Relaxed structures from a DFT study of these cases:
- the reaction Mo(CO)6 → Mo(CO)5* + CO at a full inhibitor layer of trimethoxy(propyl)silane (bound by Si(nPr)(OMe)3 + H* → SiC5H13O2* + CH4O; 2.8 per nm²), less one molecule per cell, on amorphous SiO2 with 4.1 OH per nm²
- Mo(CO)6 adsorbed on a full inhibitor layer of trimethoxy(propyl)silane (bound by Si(nPr)(OMe)3 + H* → SiC5H13O2* + CH4O; 2.8 per nm²), less one molecule per cell, on amorphous SiO2 with 4.1 OH per nm²
- the reaction [C5H13O2Si]* + Mo(CO)6 → [C5H13O2Si]Mo(CO)5* + CO at a full inhibitor layer of trimethoxy(propyl)silane (bound by Si(nPr)(OMe)3 + H* → SiC5H13O2* + CH4O; 2.8 per nm²), less one molecule per cell, on amorphous SiO2 with 4.1 OH per nm²
- Mo(CO)6 adsorbed on a full inhibitor layer of trimethoxy(propyl)silane (bound by Si(nPr)(OMe)3 + H* → SiC5H13O2* + CH4O; 2.8 per nm²) on amorphous SiO2 with 4.1 OH per nm²
- the reaction [C5H13O2Si]* + Mo(CO)6 → [C5H13O2Si]Mo(CO)5* + CO at a full inhibitor layer of trimethoxy(propyl)silane (bound by Si(nPr)(OMe)3 + H* → SiC5H13O2* + CH4O; 2.8 per nm²) on amorphous SiO2 with 4.1 OH per nm²
- the reaction Mo(CO)6 → Mo(CO)5* + CO at a full inhibitor layer of trimethoxy(propyl)silane (bound by Si(nPr)(OMe)3 + H* → SiC5H13O2* + CH4O; 2.8 per nm²) on amorphous SiO2 with 4.1 OH per nm²

They can include metastable forms and reference structures, such as a clean host or a free molecule. Learned potentials proposed many of the starting structures, and made any amorphous part.

A slab (C26H60MoO74Si33), relaxed in r2SCAN+rVV10 with the first 34 atoms held:
194
Lattice="12.0481 0 0 -0.1842 12.0409 0 0 0 35" pbc="T T F"
H 6.495 8.504 6
H 1.397 2.37 6.221
H 5.891 4.253 6.189
H 11.44 11.547 6.236
O 0.269 11.591 6.618
O 0.771 2.226 6.933
O 8.161 3.645 7.092
H 10.633 4.226 7.212
Si 6.606 3.958 7.436
Si 6.571 8.685 7.449
Si 0.771 0.764 7.654
O 7.192 10.182 7.743
H 2.94 4.14 7.884
Si 9.444 3.98 8.027
O 5.941 2.668 8.147
O 7.549 7.546 8.092
O 5.076 8.57 8.086
O 2.237 0.405 8.21
O 6.488 5.182 8.481
O 9.145 0.083 8.704
O 11.695 0.874 8.784
O 9.067 5.368 8.81
O 3.884 10.753 8.875
O 9.703 2.679 8.951
Si 7.654 6.183 8.968
Si 7.948 10.878 9.001
Si 3.326 0.06 9.346
Si 10.2 1.178 9.301
Si 4.285 9.267 9.312
O 8.806 9.659 9.647
O 2.968 8.441 9.835
O 6.863 11.426 10.101
O 5.329 9.28 10.562
O 2.308 11.819 10.685
Si 3.011 4.304 9.327
O 3.027 5.899 9.469
O 4.469 1.161 9.659
Si 5.357 2.514 9.658
O 4.369 3.738 9.992
O 1.784 3.617 10.137
O 7.322 6.461 10.521
Si 2.85 7.026 10.581
O 6.539 2.623 10.766
O 10.355 1.105 10.907
Si 9.194 9.483 11.218
O 1.402 6.779 11.281
O 10.661 10.066 11.484
O 11.736 3.292 11.579
O 4.125 7.042 11.6
O 9.036 3.188 11.749
Si 1.309 3.335 11.661
O 9.029 7.969 11.731
Si 7.112 11.491 11.715
Si 10.447 2.377 11.911
Si 4.991 8.397 11.919
Si 7.597 2.45 11.978
Si 7.698 7.066 11.97
Si 1.99 0.315 12.118
O 7.95 0.875 12.052
O 8.161 10.349 12.099
O 1.979 1.947 12.197
O 0.298 11.874 12.354
O 6.42 7.936 12.521
O 1.748 4.583 12.636
Si 1.191 6.12 12.756
Si 11.374 10.676 12.799
O 5.887 11.305 12.76
O 4.014 9.28 12.859
O 8.045 5.919 13.029
O 2.736 11.647 13.236
O 0.183 9.416 13.347
O 10.674 1.909 13.438
O 7.034 2.831 13.442
O 11.757 6.051 13.413
O 1.927 7.233 13.701
O 10.303 11.345 13.835
Si 3.348 10.309 13.917
H 10.015 3.901 14.273
H 5.396 4.889 14.343
Si 1.109 8.522 14.328
Si 5.906 11.369 14.405
Si 10.202 0.775 14.505
H 4.369 3.45 14.541
Si 8.584 5.649 14.545
O 9.19 4.148 14.697
H 3.664 5.067 14.721
Si 7.284 1.997 14.836
O 2.266 9.52 14.829
O 6.129 0.856 14.875
O 8.667 1.137 14.867
C 4.558 4.467 14.903
O 9.752 6.745 14.877
H 4.384 7.719 14.874
O 4.492 10.789 14.932
H 0.947 2.647 14.953
Si 11.335 6.487 14.955
O 7.054 10.452 15.076
H 2.383 1.636 15.265
O 0.092 7.847 15.388
H 9.837 9.639 15.528
O 7.4 5.738 15.614
C 1.728 2.41 15.682
H 6.979 6.618 15.747
O 11.052 0.902 15.848
H 2.318 3.309 15.865
C 4.745 7.773 15.902
O 6.147 8.035 15.904
O 11.771 5.302 15.961
O 7.022 2.917 16.112
O 4.827 4.489 16.298
H 4.576 6.808 16.379
H 4.193 8.551 16.432
Si 6.91 9.419 16.353
C 9.608 9.559 16.59
O 0.736 11.389 16.661
O 8.371 8.88 16.783
O 1.159 2 16.92
H 2.404 6.299 16.866
H 2.773 11.757 16.918
Si 0.123 0.739 17.017
H 9.579 10.564 17.026
Si 5.852 3.501 17.103
H 10.388 8.977 17.077
H 4.016 1.924 17.217
H 2.231 10.085 17.159
C 1.975 11.128 17.323
H 9.327 2.82 17.44
H 9.06 4.563 17.358
H 5.027 10.556 17.452
Si 11.723 5.234 17.609
C 6.023 10.223 17.765
C 4.856 2.141 17.889
H 5.899 6.262 17.879
H 5.416 1.207 17.977
C 9.505 3.764 17.954
H 1.738 4.107 18.015
C 2.366 6.192 17.957
O 10.9 6.611 17.957
H 6.572 11.139 18.013
O 10.905 3.941 18.144
H 7.621 6.091 18.239
H 1.096 7.939 18.218
O 6.525 4.334 18.326
C 1.369 5.09 18.328
H 3.373 5.881 18.256
H 2.823 8.271 18.4
H 1.905 11.308 18.399
H 10.3 0.516 18.502
C 6.621 5.737 18.504
C 2.039 7.536 18.596
C 11.351 0.775 18.681
H 11.887 10.081 18.748
O 7.775 1.141 18.823
H 5.361 8.421 18.766
H 9.009 3.744 18.928
H 11.352 1.834 18.96
C 5.919 9.332 19.008
H 2.386 1.623 19.141
H 9.568 7.65 19.098
H 3.892 3.585 19.188
C 10.381 6.936 19.236
C 4.312 2.574 19.259
H 6.919 9.001 19.306
H 1.267 5.027 19.419
H 6.418 5.967 19.55
H 10.359 10.27 19.599
H 9.989 6.05 19.747
H 1.951 7.437 19.682
C 11.433 10.467 19.663
C 3.249 1.637 19.81
C 11.697 11.957 19.838
H 3.631 0.616 19.895
C 7.883 1.419 19.926
H 11.154 7.393 19.861
H 4.218 10.326 19.913
H 0.901 0.094 19.991
H 5.148 2.658 19.961
C 5.242 10.043 20.172
H 5.779 10.96 20.428
H 11.825 9.895 20.506
H 11.403 0.248 20.766
H 2.907 1.949 20.8
H 5.2 9.415 21.065
O 10.999 3.114 21.344
C 9.984 2.632 21.537
C 7.32 3.71 21.728
O 6.872 4.758 21.672
Mo 8.126 1.828 21.919
C 8.708 11.977 22.142
C 6.239 1.124 22.324
O 9.113 10.917 22.264
O 5.185 0.753 22.56
C 8.426 2.164 23.924
O 8.595 2.345 25.038

A slab (C26H60MoO74Si33), relaxed in r2SCAN+rVV10 with the first 34 atoms held:
194
Lattice="12.0481 0 0 -0.1842 12.0409 0 0 0 35" pbc="T T F"
H 6.495 8.504 6
H 1.397 2.37 6.221
H 5.891 4.253 6.189
H 11.44 11.547 6.236
O 0.269 11.591 6.618
O 0.771 2.226 6.933
O 8.161 3.645 7.092
H 10.633 4.226 7.212
Si 6.606 3.958 7.436
Si 6.571 8.685 7.449
Si 0.771 0.764 7.654
O 7.192 10.182 7.743
H 2.94 4.14 7.884
Si 9.444 3.98 8.027
O 5.941 2.668 8.147
O 7.549 7.546 8.092
O 5.076 8.57 8.086
O 2.237 0.405 8.21
O 6.488 5.182 8.481
O 9.145 0.083 8.704
O 11.695 0.874 8.784
O 9.067 5.368 8.81
O 3.884 10.753 8.875
O 9.703 2.679 8.951
Si 7.654 6.183 8.968
Si 7.948 10.878 9.001
Si 3.326 0.06 9.346
Si 10.2 1.178 9.301
Si 4.285 9.267 9.312
O 8.806 9.659 9.647
O 2.968 8.441 9.835
O 6.863 11.426 10.101
O 5.329 9.28 10.562
O 2.308 11.819 10.685
Si 3.015 4.304 9.326
O 3.042 5.899 9.462
O 4.47 1.16 9.659
Si 5.357 2.513 9.658
O 4.369 3.735 9.993
O 1.785 3.621 10.134
O 7.316 6.467 10.516
Si 2.856 7.023 10.576
O 6.54 2.624 10.763
O 10.352 1.104 10.907
Si 9.19 9.485 11.221
O 1.405 6.772 11.264
O 10.652 10.075 11.499
O 11.736 3.288 11.569
O 4.126 7.043 11.6
O 9.035 3.186 11.745
Si 1.308 3.332 11.656
O 9.027 7.969 11.732
Si 7.106 11.489 11.719
Si 10.446 2.377 11.91
Si 4.993 8.397 11.921
Si 7.596 2.451 11.976
Si 7.696 7.065 11.964
Si 1.986 0.312 12.116
O 7.941 0.875 12.053
O 8.156 10.347 12.103
O 1.981 1.945 12.192
O 0.294 11.877 12.353
O 6.422 7.935 12.522
O 1.743 4.579 12.633
Si 1.186 6.116 12.738
Si 11.374 10.68 12.812
O 5.89 11.296 12.775
O 4.024 9.276 12.872
O 8.04 5.902 13.007
O 2.726 11.633 13.231
O 0.187 9.415 13.343
O 10.681 1.912 13.436
O 7.034 2.837 13.439
O 11.741 6.059 13.371
O 1.922 7.224 13.687
Si 3.342 10.303 13.923
O 10.326 11.353 13.869
Si 1.106 8.511 14.318
H 10.046 3.903 14.351
Si 5.892 11.376 14.421
Si 10.212 0.789 14.515
H 5.353 4.861 14.468
Si 8.566 5.626 14.524
H 4.405 3.358 14.554
O 9.17 4.126 14.677
Si 7.292 2.001 14.829
H 3.606 4.92 14.814
O 2.265 9.503 14.832
O 6.126 0.87 14.866
O 8.667 1.129 14.855
H 1.147 2.306 14.897
Si 11.321 6.469 14.918
O 9.736 6.719 14.86
H 4.377 7.651 14.878
O 4.47 10.808 14.944
C 4.529 4.36 14.979
O 7.018 10.465 15.133
H 2.62 1.371 15.276
H 9.653 9.244 15.323
O 0.081 7.823 15.367
O 7.368 5.73 15.577
C 1.915 2.118 15.655
H 6.966 6.621 15.71
H 2.454 3.047 15.839
O 11.042 0.983 15.869
O 11.751 5.26 15.896
C 4.75 7.692 15.902
O 6.139 8.026 15.895
O 7.053 2.915 16.116
O 4.765 4.311 16.382
H 4.638 6.707 16.354
Si 6.847 9.424 16.401
C 9.569 9.432 16.392
H 4.167 8.423 16.464
H 9.688 10.501 16.572
O 0.403 11.145 16.581
O 1.338 1.697 16.882
H 2.209 6.594 16.934
H 10.356 8.887 16.91
O 8.318 8.969 16.893
Si 0.119 0.622 16.994
H 4.658 1.256 17.144
Si 5.869 3.382 17.153
H 1.075 9.327 17.225
H 9.44 2.666 17.278
H 9.053 4.387 17.332
H 2.295 10.615 17.265
C 1.24 10.38 17.439
Si 11.716 5.162 17.546
H 4.855 10.379 17.499
H 9.067 0.059 17.71
H 1.806 4.148 17.697
C 5.873 10.125 17.813
C 5.087 1.894 17.926
C 9.552 3.577 17.866
O 10.88 6.521 17.925
H 7.614 5.925 17.976
C 2.298 6.246 17.971
O 10.939 3.838 18.068
H 3.339 5.936 18.094
H 5.868 6.19 18.117
H 6.332 11.075 18.108
C 1.39 5.032 18.193
H 5.884 1.3 18.393
O 6.484 4.23 18.401
H 3.181 2.74 18.467
C 6.714 5.623 18.512
H 1.009 10.554 18.496
H 5.308 8.25 18.73
C 11.606 0.682 18.755
H 9.067 3.442 18.836
H 0.969 7.751 18.794
H 2.669 8.234 18.775
H 10.69 10.675 18.813
C 8.981 11.983 18.794
C 1.99 7.39 18.927
H 3.092 0.291 19.025
H 11.236 1.689 18.966
C 4.017 2.244 18.965
H 9.506 7.554 19.023
C 5.837 9.167 19.013
H 8.3 11.192 19.11
H 8.834 0.877 19.248
C 10.262 6.781 19.176
C 10.411 11.659 19.206
H 0.483 0.595 19.338
H 1.359 4.776 19.259
H 6.857 8.858 19.267
H 6.831 5.865 19.57
H 9.776 5.886 19.574
C 3.5 1.029 19.72
H 4.424 2.969 19.677
H 10.995 7.136 19.908
H 2.098 7.064 19.963
H 4.138 10.068 20.014
C 5.165 9.772 20.238
H 4.303 0.545 20.281
H 10.446 11.568 20.296
H 2.71 1.299 20.427
O 4.195 5.679 20.593
H 5.699 10.665 20.571
O 7.001 1.922 20.686
H 5.138 9.064 21.069
C 4.842 5.113 21.344
C 6.626 2.74 21.387
O 8.45 6.026 22.053
C 7.565 5.349 22.307
Mo 5.971 4.134 22.75
C 4.362 2.917 23.147
O 3.469 2.237 23.352
C 7.084 3.18 24.191
C 5.325 5.472 24.166
O 7.695 2.654 24.999
O 4.971 6.213 24.959

A slab (C26H60MoO74Si33), relaxed in r2SCAN+rVV10 with the first 34 atoms held:
194
Lattice="12.0481 0 0 -0.1842 12.0409 0 0 0 35" pbc="T T F"
H 6.495 8.504 6
H 1.397 2.37 6.221
H 5.891 4.253 6.189
H 11.44 11.547 6.236
O 0.269 11.591 6.618
O 0.771 2.226 6.933
O 8.161 3.645 7.092
H 10.633 4.226 7.212
Si 6.606 3.958 7.436
Si 6.571 8.685 7.449
Si 0.771 0.764 7.654
O 7.192 10.182 7.743
H 2.94 4.14 7.884
Si 9.444 3.98 8.027
O 5.941 2.668 8.147
O 7.549 7.546 8.092
O 5.076 8.57 8.086
O 2.237 0.405 8.21
O 6.488 5.182 8.481
O 9.145 0.083 8.704
O 11.695 0.874 8.784
O 9.067 5.368 8.81
O 3.884 10.753 8.875
O 9.703 2.679 8.951
Si 7.654 6.183 8.968
Si 7.948 10.878 9.001
Si 3.326 0.06 9.346
Si 10.2 1.178 9.301
Si 4.285 9.267 9.312
O 8.806 9.659 9.647
O 2.968 8.441 9.835
O 6.863 11.426 10.101
O 5.329 9.28 10.562
O 2.308 11.819 10.685
Si 3.018 4.302 9.328
O 3.039 5.897 9.463
O 4.47 1.161 9.66
Si 5.361 2.511 9.66
O 4.376 3.738 9.994
O 1.795 3.617 10.146
O 7.303 6.463 10.516
Si 2.861 7.023 10.575
O 6.534 2.613 10.777
O 10.35 1.11 10.904
Si 9.19 9.469 11.218
O 1.414 6.779 11.271
O 10.663 10.034 11.489
O 11.732 3.298 11.558
O 4.132 7.043 11.597
O 9.031 3.18 11.743
Si 1.3 3.331 11.663
O 9.017 7.954 11.732
Si 7.11 11.481 11.716
Si 10.448 2.384 11.915
Si 4.989 8.401 11.924
Si 7.602 2.442 11.982
Si 7.68 7.059 11.965
Si 1.984 0.306 12.118
O 7.942 0.864 12.067
O 8.164 10.342 12.1
O 1.966 1.939 12.206
O 0.296 11.851 12.34
O 6.417 7.943 12.529
O 1.731 4.579 12.646
Si 1.191 6.122 12.741
Si 11.388 10.645 12.795
O 5.883 11.284 12.761
O 4.017 9.268 12.888
O 7.99 5.893 13.018
O 2.723 11.628 13.24
O 11.735 6.101 13.345
O 0.222 9.393 13.326
O 10.722 1.859 13.406
O 7.057 2.816 13.459
O 1.939 7.209 13.711
Si 3.343 10.302 13.938
O 10.334 11.299 13.859
Si 1.123 8.504 14.329
Si 5.917 11.329 14.406
Si 10.259 0.754 14.486
H 5.31 4.926 14.546
Si 8.551 5.67 14.527
O 9.236 4.193 14.58
H 4.414 3.395 14.669
Si 7.342 1.965 14.832
O 9.706 6.792 14.833
O 6.2 0.811 14.891
O 8.73 1.116 14.874
Si 11.284 6.508 14.875
O 2.267 9.507 14.862
H 3.583 4.928 14.989
O 7.032 10.352 15.044
O 4.483 10.805 14.951
H 1.384 2.246 15.095
C 4.531 4.397 15.098
H 9.993 4.096 15.169
H 4.316 7.7 15.178
O 0.081 7.823 15.366
H 2.613 1.003 15.453
O 7.373 5.777 15.611
H 9.884 9.865 15.727
O 11.142 0.929 15.81
H 6.952 6.648 15.775
C 2.066 1.859 15.86
O 11.627 5.273 15.873
H 2.78 2.64 16.121
O 7.116 2.896 16.115
C 4.685 7.835 16.196
O 6.093 8.057 16.166
Si 6.965 9.426 16.409
O 4.853 4.347 16.485
H 4.159 8.672 16.659
O 8.416 8.782 16.723
C 9.628 9.531 16.732
O 0.302 10.996 16.713
H 4.497 6.92 16.763
Si 0.067 0.508 17.042
H 4.636 1.278 17.016
O 1.359 1.504 17.044
H 2.209 5.462 16.964
H 10.421 8.882 17.097
Si 5.94 3.339 17.172
H 9.34 3.149 17.436
H 9.545 10.405 17.39
Si 11.918 5.244 17.502
H 0.781 9.161 17.488
H 2.11 10.345 17.496
C 1.034 10.211 17.647
H 5.37 10.872 17.612
H 9.222 4.9 17.688
H 7.025 11.401 17.715
C 5.151 1.799 17.831
H 1.887 3.936 17.754
C 1.676 5.01 17.809
C 6.388 10.51 17.798
H 7.09 6.059 17.918
O 11.337 6.688 18.011
H 5.968 1.133 18.124
C 9.648 3.972 18.084
O 11.074 4.021 18.169
H 10.438 1.405 18.503
O 6.609 4.101 18.45
C 11.265 0.707 18.676
H 3.327 2.557 18.708
C 6.621 5.494 18.724
H 0.786 10.477 18.681
H 5.439 8.076 18.831
H 3.218 0.075 18.9
H 5.604 5.861 18.881
C 4.211 1.992 19.02
H 10.611 11.801 18.968
H 9.236 3.804 19.081
H 3.304 5.516 19.126
C 2.211 5.586 19.126
H 9.915 7.625 19.143
H 1.973 6.655 19.181
C 6.495 9.931 19.214
C 10.784 6.979 19.285
H 7.478 9.465 19.348
H 4.412 9.379 19.428
H 0.63 2.118 19.478
C 5.4 8.919 19.522
C 3.774 0.667 19.631
H 7.19 5.65 19.645
O 7.853 1.352 19.711
C 0.081 1.241 19.824
H 4.709 2.598 19.782
H 10.467 6.073 19.806
H 4.642 0.08 19.947
H 11.52 7.5 19.904
H 6.445 10.748 19.942
H 0.832 0.495 20.101
H 1.976 3.824 20.361
H 0.576 4.889 20.391
C 1.669 4.873 20.359
H 3.133 0.813 20.504
H 5.49 8.524 20.536
C 7.577 1.895 20.677
H 10.59 2.404 20.79
C 11.297 1.609 21.044
H 2.041 5.331 21.277
H 10.723 0.75 21.402
O 4.966 4.814 21.376
C 5.758 4.073 21.728
H 11.918 1.965 21.869
O 9.438 4.947 21.932
C 8.625 4.169 22.133
Mo 7.163 2.779 22.489
C 5.678 1.392 22.808
O 4.856 0.621 22.986
C 8.529 1.525 23.367
O 9.278 0.834 23.882
C 6.824 3.599 24.337
O 6.642 4.05 25.37

A slab (C20H60O68Si33), relaxed in r2SCAN+rVV10 with the first 34 atoms held:
181
Lattice="12.0481 0 0 -0.1842 12.0409 0 0 0 30" pbc="T T F"
H 6.495 8.504 6
H 1.397 2.37 6.221
H 5.891 4.253 6.189
H 11.44 11.547 6.236
O 0.269 11.591 6.618
O 0.771 2.226 6.933
O 8.161 3.645 7.092
H 10.633 4.226 7.212
Si 6.606 3.958 7.436
Si 6.571 8.685 7.449
Si 0.771 0.764 7.654
O 7.192 10.182 7.744
H 2.94 4.14 7.884
Si 9.444 3.98 8.027
O 5.941 2.668 8.148
O 7.549 7.546 8.092
O 5.076 8.57 8.086
O 2.237 0.405 8.21
O 6.488 5.182 8.481
O 9.145 0.083 8.704
O 11.695 0.874 8.784
O 9.067 5.368 8.81
O 3.884 10.753 8.875
O 9.703 2.679 8.951
Si 7.654 6.183 8.968
Si 7.948 10.878 9.001
Si 3.326 0.06 9.346
Si 10.2 1.178 9.301
Si 4.285 9.267 9.312
O 8.806 9.659 9.647
O 2.968 8.441 9.835
O 6.863 11.426 10.101
O 5.329 9.28 10.562
O 2.308 11.819 10.685
Si 3.018 4.302 9.328
O 3.041 5.897 9.464
O 4.47 1.16 9.659
Si 5.361 2.51 9.661
O 4.377 3.737 9.992
O 1.795 3.62 10.147
O 7.3 6.464 10.515
Si 2.859 7.024 10.575
O 6.531 2.609 10.785
O 10.348 1.107 10.903
Si 9.186 9.465 11.218
O 1.413 6.784 11.272
O 10.66 10.027 11.486
O 11.726 3.298 11.551
O 4.127 7.045 11.6
O 9.029 3.174 11.744
Si 1.293 3.334 11.662
O 9.01 7.95 11.733
Si 7.111 11.478 11.716
Si 10.447 2.38 11.915
Si 4.984 8.403 11.923
Si 7.601 2.434 11.988
Si 7.671 7.059 11.967
Si 1.978 0.309 12.114
O 7.948 0.858 12.065
O 8.161 10.337 12.1
O 1.957 1.941 12.203
O 0.292 11.849 12.326
O 6.411 7.947 12.529
O 1.716 4.582 12.646
Si 1.18 6.125 12.739
Si 11.393 10.639 12.786
O 5.885 11.285 12.764
O 4.009 9.275 12.878
O 7.972 5.894 13.023
O 2.713 11.632 13.24
O 11.718 6.122 13.329
O 0.233 9.389 13.308
O 10.729 1.851 13.403
O 7.067 2.796 13.472
O 1.933 7.203 13.717
Si 3.335 10.305 13.932
O 10.35 11.289 13.861
Si 1.12 8.503 14.325
Si 5.916 11.318 14.408
Si 10.282 0.744 14.487
Si 8.543 5.665 14.527
O 9.249 4.197 14.556
H 5.303 4.851 14.556
H 4.487 3.276 14.656
Si 7.365 1.943 14.842
O 9.688 6.8 14.831
O 6.22 0.792 14.912
O 8.751 1.094 14.878
Si 11.268 6.519 14.861
O 2.265 9.505 14.857
O 4.475 10.807 14.944
H 3.572 4.757 14.975
H 4.391 7.725 15.027
O 7.015 10.318 15.042
H 1.678 1.969 15.095
H 10.009 4.106 15.143
C 4.545 4.278 15.094
O 0.064 7.834 15.358
O 7.377 5.747 15.625
H 2.781 0.716 15.722
H 9.877 9.739 15.686
O 11.176 0.924 15.804
O 11.616 5.279 15.849
H 6.964 6.617 15.819
C 2.245 1.636 15.972
O 7.166 2.873 16.127
C 4.679 7.8 16.077
H 2.971 2.406 16.231
O 6.084 8.019 16.178
Si 6.927 9.407 16.416
O 4.847 4.23 16.484
H 4.115 8.606 16.549
H 4.447 6.853 16.569
C 9.593 9.54 16.719
O 0.306 10.969 16.709
H 2.219 5.54 16.829
O 8.382 8.794 16.775
Si 0.077 0.481 17.049
O 1.391 1.445 17.094
Si 6.029 3.361 17.204
H 10.379 8.95 17.188
H 4.945 1.174 17.296
H 9.502 3.045 17.331
H 9.495 10.493 17.252
Si 11.965 5.245 17.468
H 0.885 9.155 17.466
H 2.148 10.41 17.491
H 5.285 10.868 17.532
H 1.974 3.985 17.585
H 9.288 4.786 17.564
C 1.081 10.215 17.635
C 1.74 5.051 17.686
H 6.933 11.384 17.717
C 6.287 10.496 17.771
C 5.344 1.863 18.048
C 9.74 3.884 17.989
O 11.41 6.673 18.041
O 11.159 3.998 18.135
H 5.738 6.071 18.13
H 7.502 6.166 18.196
O 6.712 4.257 18.374
H 6.188 1.337 18.513
H 10.41 1.335 18.516
H 3.423 2.646 18.647
C 6.627 5.651 18.601
C 11.261 0.666 18.68
H 0.817 10.455 18.672
H 5.179 8.111 18.803
H 9.636 7.284 18.883
H 9.289 3.707 18.965
H 3.418 5.489 18.962
C 2.328 5.601 18.99
H 10.642 11.743 18.974
H 3.337 0.213 19.127
C 4.285 2.158 19.112
H 2.129 6.677 19.053
C 10.617 6.91 19.191
C 6.311 9.925 19.195
H 4.196 9.481 19.323
H 7.263 9.413 19.374
H 0.601 2.111 19.462
C 5.154 8.974 19.47
H 6.571 5.822 19.679
C 3.816 0.899 19.83
C 0.076 1.223 19.819
H 4.688 2.87 19.84
H 10.477 6.001 19.783
H 11.106 7.662 19.814
H 6.269 10.751 19.912
H 0.849 0.495 20.083
H 2.006 3.838 20.207
C 1.782 4.907 20.231
H 4.659 0.376 20.289
H 0.695 5.005 20.302
H 5.179 8.601 20.496
H 3.093 1.128 20.616
H 10.57 2.349 20.813
C 11.306 1.578 21.052
H 2.215 5.321 21.144
H 10.765 0.709 21.436
H 11.94 1.96 21.856

A slab (C20H60O68Si33), relaxed in r2SCAN+rVV10 with the first 34 atoms held:
181
Lattice="12.0481 0 0 -0.1842 12.0409 0 0 0 30" pbc="T T F"
H 6.495 8.504 6
H 1.397 2.37 6.221
H 5.891 4.253 6.189
H 11.44 11.547 6.235
O 0.269 11.591 6.618
O 0.771 2.226 6.933
O 8.161 3.645 7.092
H 10.633 4.226 7.212
Si 6.606 3.958 7.436
Si 6.571 8.685 7.449
Si 0.771 0.764 7.654
O 7.192 10.182 7.744
H 2.94 4.14 7.884
Si 9.444 3.98 8.027
O 5.941 2.668 8.148
O 7.549 7.546 8.092
O 5.076 8.57 8.086
O 2.237 0.405 8.21
O 6.488 5.182 8.481
O 9.145 0.083 8.704
O 11.695 0.874 8.784
O 9.067 5.368 8.81
O 3.884 10.753 8.875
O 9.703 2.679 8.951
Si 7.654 6.183 8.968
Si 7.948 10.878 9.001
Si 3.326 0.06 9.346
Si 10.2 1.178 9.301
Si 4.285 9.267 9.312
O 8.806 9.659 9.647
O 2.968 8.441 9.835
O 6.863 11.426 10.101
O 5.329 9.28 10.562
O 2.308 11.819 10.685
Si 3.013 4.304 9.327
O 3.032 5.899 9.467
O 4.47 1.161 9.659
Si 5.358 2.513 9.658
O 4.371 3.737 9.993
O 1.786 3.618 10.138
O 7.32 6.461 10.52
Si 2.851 7.025 10.579
O 6.541 2.621 10.764
O 10.355 1.105 10.907
Si 9.193 9.481 11.218
O 1.402 6.776 11.276
O 10.662 10.06 11.484
O 11.737 3.291 11.574
O 4.125 7.042 11.6
O 9.037 3.188 11.75
Si 1.309 3.334 11.661
O 9.026 7.966 11.731
Si 7.113 11.49 11.715
Si 10.448 2.377 11.91
Si 4.99 8.397 11.919
Si 7.598 2.45 11.977
Si 7.694 7.065 11.97
Si 1.989 0.313 12.118
O 7.951 0.875 12.052
O 8.161 10.347 12.099
O 1.978 1.945 12.198
O 0.297 11.871 12.349
O 6.419 7.939 12.521
O 1.746 4.581 12.637
Si 1.189 6.119 12.752
Si 11.374 10.673 12.798
O 5.889 11.306 12.763
O 4.017 9.281 12.862
O 8.032 5.917 13.03
O 2.732 11.643 13.237
O 10.679 1.91 13.437
O 7.034 2.83 13.441
O 11.752 6.055 13.401
O 0.184 9.416 13.351
O 1.928 7.231 13.696
O 10.304 11.345 13.832
Si 3.347 10.308 13.92
H 10.015 3.914 14.287
Si 1.109 8.517 14.328
H 5.383 4.885 14.391
Si 5.907 11.371 14.408
Si 10.208 0.775 14.502
Si 8.574 5.654 14.547
H 4.385 3.422 14.556
O 9.179 4.153 14.695
Si 7.29 1.999 14.834
H 3.646 5.021 14.761
O 2.268 9.514 14.832
O 6.134 0.858 14.878
O 8.673 1.137 14.866
C 4.551 4.436 14.937
Si 11.326 6.483 14.944
O 9.745 6.75 14.865
H 4.41 7.727 14.899
O 4.49 10.794 14.935
H 1.07 2.66 15.011
O 7.054 10.454 15.08
H 2.413 1.54 15.362
O 0.093 7.835 15.386
H 9.824 9.602 15.48
O 7.391 5.749 15.619
O 11.062 0.9 15.843
C 1.801 2.356 15.767
H 6.986 6.634 15.767
O 11.749 5.284 15.939
C 4.756 7.785 15.932
H 2.45 3.203 15.99
O 6.157 8.051 15.955
O 7.038 2.921 16.111
O 4.809 4.437 16.335
H 4.584 6.822 16.411
Si 6.924 9.442 16.375
H 4.195 8.563 16.451
C 9.628 9.555 16.55
O 0.719 11.373 16.692
H 2.36 6.295 16.843
O 8.387 8.906 16.802
Si 0.103 0.725 17.039
O 1.154 1.974 16.975
H 10.413 8.972 17.029
H 9.631 10.572 16.959
H 2.73 11.805 17.038
Si 5.888 3.498 17.128
H 2.26 10.097 17.109
H 9.433 2.781 17.217
H 4.273 1.683 17.268
H 9.001 4.479 17.427
H 5.086 10.673 17.447
C 1.952 11.107 17.362
Si 11.679 5.22 17.589
C 6.051 10.272 17.782
C 9.516 3.635 17.888
C 2.318 6.206 17.935
O 10.829 6.586 17.91
C 4.987 2.118 17.979
H 1.692 4.121 18.027
H 5.847 6.279 18.023
O 10.893 3.914 18.135
H 6.646 11.149 18.072
H 3.323 5.903 18.244
H 7.603 6.144 18.193
H 1.039 7.952 18.161
H 5.666 1.305 18.259
O 6.566 4.356 18.324
C 1.322 5.109 18.321
H 2.763 8.293 18.349
H 1.847 11.182 18.448
H 10.244 0.53 18.51
C 6.647 5.748 18.544
C 1.981 7.558 18.551
C 11.302 0.763 18.69
H 5.312 8.452 18.689
H 11.834 10.062 18.743
H 9.028 3.403 18.836
H 11.322 1.817 18.981
H 3.725 3.573 18.97
H 9.533 7.681 19.038
C 5.847 9.357 18.996
H 2.449 1.473 19.08
C 4.25 2.644 19.221
C 10.315 6.934 19.185
H 1.219 5.065 19.413
H 6.821 9.017 19.364
H 6.55 5.93 19.617
H 1.886 7.476 19.638
H 10.292 10.248 19.568
H 9.883 6.065 19.693
C 11.365 10.443 19.652
C 3.248 1.657 19.8
H 11.101 7.362 19.815
H 4.079 10.334 19.77
C 11.629 11.93 19.845
H 0.832 0.063 20.008
H 3.726 0.702 20.034
H 4.992 2.919 19.975
C 5.073 10.037 20.116
H 11.744 9.861 20.496
H 5.586 10.941 20.455
H 2.792 2.04 20.717
H 11.323 0.216 20.768
H 4.944 9.377 20.977
